Relaxed point defects in Ti2GeSi (P21/m)

Each is one defect in a periodic cell, named by the atoms that it adds and removes. Nearby atoms may have rearranged, and its site needn't be the most stable one. Unless it was free, the lattice is the bulk crystal's, which may come from another functional.

One interstitial Ne atom (Ge16NeSi16Ti32), relaxed in r2SCAN with the lattice free:
65
Lattice="-10.1139 0 -0.0025 -5.0527 -7.3856 -6.6799 10.1053 0 13.3597" pbc="T T T"
Ti -4.423 -6.473 -5.577
Ti -9.511 -6.461 -5.542
Ge -9.296 -4.626 -3.659
Ge -4.301 -4.71 -3.636
Ge -10.948 -6.495 -2.96
Ge -5.92 -6.46 -3.006
Ti -8.302 -6.463 -2.074
Ti -3.239 -6.475 -2.051
Ti -8.263 -2.77 -2.085
Ti -3.269 -2.77 -1.9
Ti -10.775 -4.635 -1.078
Ti -5.702 -4.599 -1.111
Si -8.325 -4.601 -0.291
Si -8.325 -0.938 -0.291
Si -3.262 -4.637 -0.232
Si -3.262 -0.902 -0.232
Si -6.883 -6.426 0.243
Si -1.83 -6.479 0.31
Si -6.881 -2.77 0.292
Si -1.831 -2.77 0.327
Ti -4.458 -6.464 1.138
Ti 0.63 -6.452 1.103
Ti -4.438 -2.77 1.141
Ti 0.624 -2.77 1.132
Ti -6.912 -4.615 2.077
Ti -1.856 -4.62 2.102
Ti -6.912 -0.924 2.077
Ti -1.856 -0.919 2.102
Ge -4.257 -4.615 3.017
Ge 0.806 -4.62 3.006
Ge -4.257 -0.924 3.017
Ge 0.806 -0.919 3.006
Ge -0.868 -6.465 3.674
Ge -5.895 -6.43 3.72
Ge -5.912 -2.77 3.67
Ge -0.835 -2.77 3.665
Ti -3.249 -6.462 4.606
Ti 1.814 -6.449 4.629
Ti -3.24 -2.77 4.577
Ti 1.799 -2.77 4.599
Ti -0.645 -4.644 5.526
Ti -0.645 -0.895 5.526
Ti -5.718 -4.586 5.581
Ti -5.718 -0.953 5.581
Si -3.251 -4.61 6.399
Si 1.762 -4.623 6.405
Si -3.251 -0.929 6.399
Si 1.762 -0.916 6.405
Si -1.756 -2.77 6.839
Si -1.83 -6.499 6.923
Si 3.134 -2.77 6.945
Si 3.223 -6.445 6.99
Ti 5.497 -2.77 7.636
Ti 0.603 -2.77 7.827
Ti -1.779 -4.796 8.723
Ti -1.779 -0.743 8.723
Ti 3.184 -4.596 8.763
Ti 3.184 -0.943 8.763
Ne -2.871 -2.77 9.093
Ge 0.809 -0.913 9.701
Ge 5.804 -0.83 9.724
Ge 4.241 -2.77 10.343
Ge -0.747 -2.77 10.446
Ti 4.404 -0.94 12.249
Ti -0.67 -0.904 12.282
